Relaxed surfaces of PdO2 (C2/m)

Miller indices refer to the conventional cell with roughly a = 46.3 Å, b = 3.1 Å, c = 4.3 Å, beta = 89.9°. A slab's termination, or an adsorbate's site, needn't be the most stable one. Unless it was free, the lattice is the bulk crystal's, which may come from another functional.

A (100) slab (18 O and 9 Pd atoms), relaxed in r2SCAN with the first 16 atoms held:
27
Lattice="3.0566 0 0 0 4.3678 0 0 0 36.5184" pbc="T T F"
O 0 1.261 11.586
O 1.528 3.253 12.406
Pd 0 2.303 13.314
O 1.528 1.199 13.952
O 0 3.383 14.982
Pd 1.528 0.12 15.62
O 0 1.071 16.526
O 1.528 3.449 17.351
Pd 0 0.031 18.25
O 1.528 0.978 19.154
O 0 3.384 19.991
Pd 1.528 4.334 20.892
O 0 0.916 21.793
O 1.528 3.322 22.63
Pd 0 4.269 23.534
O 1.528 0.852 24.434
O 1.528 2.916 7.111
Pd 0 2.148 8.021
O 1.528 1.179 8.951
O 0 3.123 9.748
Pd 1.528 2.196 10.677
O 0 3.24 25.267
Pd 1.528 4.189 26.178
O 0 0.928 26.81
O 1.528 3.145 27.849
Pd 0 2.014 28.466
O 1.528 1.222 29.38

A (001) slab (54 O and 27 Pd atoms), relaxed in r2SCAN with the first 36 atoms held:
81
Lattice="3.0566 0 0 1.5283 23.0585 0 0 0 27.3887" pbc="T T F"
O 3.057 13.757 11.325
O 1.528 11.121 11.407
O 1.528 16.123 11.384
O 3.057 8.491 11.513
O 3.057 18.697 11.508
O 1.528 5.915 11.647
O 1.528 21.326 11.597
O 1.528 0.906 11.655
O 3.057 3.547 11.716
Pd 1.528 17.792 12.46
Pd 3.057 20.423 12.546
Pd 3.057 0.006 12.606
Pd 1.528 2.648 12.667
Pd 3.057 5.279 12.752
O 1.528 19.525 13.497
O 3.057 1.746 13.615
O 3.057 17.156 13.566
O 3.057 22.165 13.557
O 1.528 4.374 13.705
O 1.528 14.58 13.699
O 3.057 6.949 13.829
O 3.057 11.95 13.806
O 1.528 9.315 13.887
Pd 3.057 15.489 14.648
Pd 1.528 12.86 14.747
Pd 3.057 10.218 14.833
Pd 1.528 7.588 14.932
O 3.057 13.763 15.693
O 1.528 11.128 15.775
O 1.528 16.129 15.752
O 3.057 8.498 15.881
O 3.057 18.703 15.875
O 1.528 0.913 16.023
O 1.528 5.922 16.014
O 1.528 21.332 15.965
O 3.057 3.553 16.084
O 1.528 0.986 7.226
O 3.057 3.641 7.278
O 3.057 18.81 7.297
O 1.528 21.41 7.262
O 1.528 6.114 7.389
Pd 3.057 0.133 8.211
Pd 1.528 2.752 8.229
Pd 3.057 5.363 8.334
Pd 1.528 17.897 8.25
Pd 3.057 20.573 8.253
O 3.057 16.853 8.893
O 3.057 1.864 9.191
O 1.528 19.717 9.238
O 3.057 22.334 9.203
O 1.528 4.434 9.279
O 1.528 14.564 9.328
O 3.057 11.944 9.435
O 3.057 7.002 9.452
O 1.528 9.315 9.519
Pd 3.057 15.469 10.289
Pd 1.528 12.843 10.381
Pd 3.057 10.206 10.466
Pd 1.528 7.59 10.561
Pd 1.528 17.811 16.833
Pd 3.057 20.427 16.912
Pd 3.057 0.007 16.974
Pd 1.528 2.645 17.033
Pd 3.057 5.271 17.112
O 3.057 17.233 17.948
O 1.528 19.54 17.865
O 3.057 22.174 17.927
O 3.057 1.75 17.985
O 1.528 4.37 18.077
O 1.528 14.668 18.114
O 1.528 9.503 18.17
O 3.057 12.107 18.182
O 3.057 6.657 18.506
Pd 3.057 15.595 19.064
Pd 1.528 7.695 19.16
Pd 3.057 10.365 19.153
Pd 1.528 12.987 19.154
O 1.528 16.342 20.013
O 3.057 8.601 20.117
O 1.528 11.204 20.138
O 3.057 13.866 20.114

A (100) slab (18 O and 9 Pd atoms), relaxed in r2SCAN:
27
Lattice="3.0566 0 0 0 4.3678 0 0 0 36.5132" pbc="T T F"
O 0 3.017 7.113
Pd 1.528 2.237 8.017
O 0 1.253 8.933
O 1.528 3.219 9.748
Pd 0 2.265 10.661
O 1.528 1.158 11.297
O 0 3.359 12.343
Pd 1.528 0.094 12.982
O 0 1.052 13.883
O 1.528 3.435 14.715
Pd 0 0.02 15.613
O 1.528 0.97 16.514
O 0 3.381 17.359
Pd 1.528 4.334 18.257
O 0 0.919 19.154
O 1.528 3.331 19.999
Pd 0 4.28 20.9
O 1.528 0.865 21.798
O 0 3.249 22.63
Pd 1.528 4.206 23.531
O 0 0.941 24.17
O 1.528 3.142 25.216
Pd 0 2.035 25.852
O 1.528 1.081 26.765
O 0 3.047 27.581
Pd 1.528 2.063 28.496
O 0 1.283 29.4

A (11 1 0) slab (90 O and 45 Pd atoms), relaxed in r2SCAN with the first 55 atoms held:
135
Lattice="4.3678 0 0 -0.0338 28.5361 0 0 0 27.8739" pbc="T T F"
O 3.383 1.252 11.452
O 3.449 4.066 11.612
Pd 4.269 11.763 11.55
O 1.149 22.213 11.603
O 3.384 7.1 11.933
Pd 4.18 14.789 11.865
O 1.227 25.243 11.921
Pd 1.997 17.553 11.989
O 1.165 28.055 12.08
O 3.322 10.133 12.253
Pd 2.092 20.579 12.303
O 1.071 2.499 12.361
O 3.229 13.157 12.566
Pd 2.174 23.614 12.624
O 0.978 5.523 12.675
O 3.101 16.137 12.848
Pd 2.27 26.639 12.939
O 0.916 8.556 12.995
O 3.039 18.949 13.007
Pd 0.12 0.867 13.063
O 0.852 11.59 13.315
O 3.117 21.979 13.324
Pd 0.031 3.893 13.377
O 0.917 14.404 13.476
O 3.22 25.005 13.639
Pd 4.334 6.928 13.699
O 1.047 17.386 13.758
O 3.349 27.987 13.922
Pd 4.269 9.963 14.02
O 3.449 2.265 14.082
O 1.149 20.412 14.073
Pd 4.18 12.989 14.335
O 3.384 5.299 14.403
O 1.227 23.442 14.391
Pd 1.997 15.752 14.458
O 1.165 26.254 14.55
O 3.322 8.332 14.722
O 1.071 0.698 14.831
Pd 2.092 18.778 14.773
O 3.229 11.356 15.036
O 0.978 3.723 15.145
Pd 2.174 21.813 15.094
O 3.101 14.337 15.318
Pd 2.27 24.838 15.409
O 0.916 6.756 15.465
O 3.039 17.149 15.476
Pd 0.086 27.602 15.532
Pd 0.031 2.092 15.847
O 0.852 9.789 15.785
O 3.117 20.179 15.794
O 0.917 12.604 15.946
O 3.22 23.204 16.109
Pd 4.334 5.127 16.169
O 1.047 15.586 16.228
O 3.349 26.186 16.392
O 1.455 3.251 7.17
O 1.124 6.209 7.401
O 0.918 9.191 7.715
O 0.797 12.192 8.032
Pd 2.346 1.871 8.105
Pd 0.418 4.565 8.097
Pd 0.182 7.565 8.424
O 0.719 15.209 8.36
O 0.726 18.112 8.55
O 3.197 0.269 8.739
Pd 0.039 10.575 8.75
O 1.053 21.003 8.835
O 3.6 3.131 8.9
O 3.593 5.889 9.079
Pd 4.324 13.599 9.08
O 1.206 24.019 9.142
O 3.436 8.915 9.446
Pd 4.209 16.623 9.387
Pd 1.808 19.376 9.518
O 1.254 26.992 9.471
O 1.08 1.268 9.568
O 3.344 11.955 9.784
Pd 1.985 22.399 9.829
O 1.139 4.294 9.956
O 3.242 14.97 10.11
O 1.008 7.333 10.216
Pd 2.089 25.421 10.162
O 2.992 17.928 10.318
Pd 2.224 28.422 10.406
O 0.918 10.361 10.515
O 2.967 20.742 10.5
Pd 0.134 2.662 10.6
O 0.85 13.387 10.836
O 3.083 23.772 10.844
Pd 0.051 5.693 10.904
O 0.923 16.198 11.005
Pd 4.338 8.731 11.227
O 3.199 26.831 11.158
O 1.022 19.183 11.33
Pd 4.263 8.161 16.491
O 3.45 0.471 16.563
O 1.179 18.597 16.561
Pd 4.175 11.185 16.816
O 3.386 3.501 16.885
Pd 1.987 13.931 16.928
O 1.281 21.641 16.904
O 1.25 24.478 17.071
O 3.305 6.53 17.184
Pd 2.104 16.965 17.234
O 1.023 27.434 17.291
O 3.196 9.554 17.463
O 0.958 1.914 17.616
Pd 2.23 20.041 17.625
O 3.089 12.521 17.795
O 0.874 4.955 17.95
Pd 2.434 23.038 17.884
O 3.032 15.317 17.965
Pd 0.049 25.79 18.008
Pd 4.345 0.275 18.32
O 0.761 7.981 18.296
O 3.164 18.36 18.255
O 0.804 10.774 18.477
O 3.265 21.451 18.519
Pd 4.267 3.303 18.648
O 1.037 13.722 18.673
O 3.516 24.31 18.843
Pd 4.146 6.326 18.968
O 1.142 16.729 18.996
O 3.544 27.2 19.039
Pd 3.969 9.341 19.285
O 3.505 1.684 19.365
Pd 2.001 12.073 19.415
O 1.367 19.729 19.37
O 3.401 4.699 19.682
Pd 2.113 15.077 19.717
O 3.219 7.714 19.97
Pd 2.166 18.105 19.968
O 2.896 10.601 20.263
O 2.868 13.497 20.453
O 2.926 16.512 20.76

A (710) slab (72 O and 36 Pd atoms), relaxed in r2SCAN with the first 42 atoms held:
108
Lattice="4.3678 0 0 -0.0338 25.4193 0 0 0 26.4107" pbc="T T F"
O 1.199 15.264 11.047
Pd 4.334 22.846 11.195
O 3.135 5.01 11.343
O 1.261 12.475 11.437
Pd 0.031 19.807 11.469
O 3.263 2.031 11.646
O 1.183 9.441 11.714
Pd 0.12 16.777 11.749
O 3.322 24.423 11.926
O 1.081 6.412 11.994
Pd 2.303 14.042 12.165
O 3.384 21.386 12.202
O 0.951 3.432 12.296
Pd 2.208 11.013 12.444
O 3.449 18.348 12.477
O 0.885 0.64 12.685
Pd 2.126 7.974 12.719
O 3.383 15.556 12.867
Pd 2.031 4.945 12.998
O 0.916 23.021 12.961
O 3.253 12.576 13.169
O 0.978 19.984 13.236
Pd 4.214 2.21 13.414
O 3.151 9.546 13.448
O 1.071 16.956 13.516
O 3.073 6.512 13.725
Pd 4.269 24.6 13.693
O 1.199 13.978 13.819
Pd 4.334 21.56 13.968
O 3.135 3.723 14.116
O 1.261 11.188 14.21
Pd 0.031 18.52 14.242
O 3.263 0.745 14.419
O 1.183 8.155 14.487
Pd 0.12 15.491 14.521
O 3.322 23.136 14.699
O 1.081 5.125 14.767
Pd 2.303 12.756 14.937
O 3.384 20.099 14.975
O 0.951 2.145 15.069
Pd 2.208 9.727 15.217
O 3.449 17.061 15.25
O 0.534 3.249 7.121
O 0.779 0.201 7.389
O 0.891 22.571 7.664
Pd 4.002 4.789 7.95
O 1.066 19.545 7.979
Pd 4.277 1.758 8.155
O 1.392 16.656 8.269
O 2.919 6.209 8.437
Pd 0.024 24.143 8.408
O 1.373 13.775 8.657
Pd 0.146 21.111 8.683
O 3.177 3.249 8.962
O 1.24 10.754 8.952
Pd 0.31 18.084 8.971
O 3.356 0.264 9.168
O 1.037 7.753 9.301
Pd 2.272 15.351 9.378
O 3.426 22.661 9.415
O 0.931 4.726 9.516
Pd 2.13 12.323 9.672
O 3.528 19.623 9.671
O 0.863 1.905 9.892
Pd 2.017 9.287 9.949
O 3.494 16.818 10.038
Pd 1.996 6.278 10.159
O 0.911 24.301 10.177
O 3.234 13.867 10.405
O 0.991 21.268 10.47
Pd 4.201 3.5 10.661
O 3.117 10.844 10.666
O 1.098 18.248 10.784
Pd 4.296 0.463 10.923
O 3.036 7.802 10.935
Pd 2.124 6.693 15.488
O 0.815 24.771 15.475
O 3.374 14.279 15.639
O 0.882 21.726 15.742
Pd 2.02 3.656 15.751
O 3.281 11.284 15.9
O 0.948 18.688 16.012
O 3.164 8.266 16.213
Pd 4.18 0.878 16.252
O 1.052 15.666 16.279
O 3.06 5.249 16.513
Pd 4.16 23.29 16.463
O 1.311 12.717 16.649
Pd 4.252 20.258 16.744
O 3.122 2.434 16.896
O 1.343 9.917 17.022
Pd 4.331 17.216 17.017
O 3.186 24.825 17.112
O 1.208 6.905 17.258
Pd 0.088 14.184 17.306
O 1.004 3.913 17.457
O 3.371 21.828 17.459
Pd 2.498 11.451 17.716
O 3.48 18.8 17.756
O 0.734 0.949 17.974
Pd 2.318 8.425 18.002
O 3.571 15.767 18.034
Pd 2.123 5.394 18.257
O 3.578 12.88 18.416
Pd 1.822 2.365 18.458
O 3.25 9.987 18.709
O 3.021 6.938 19.018
O 2.739 3.9 19.286
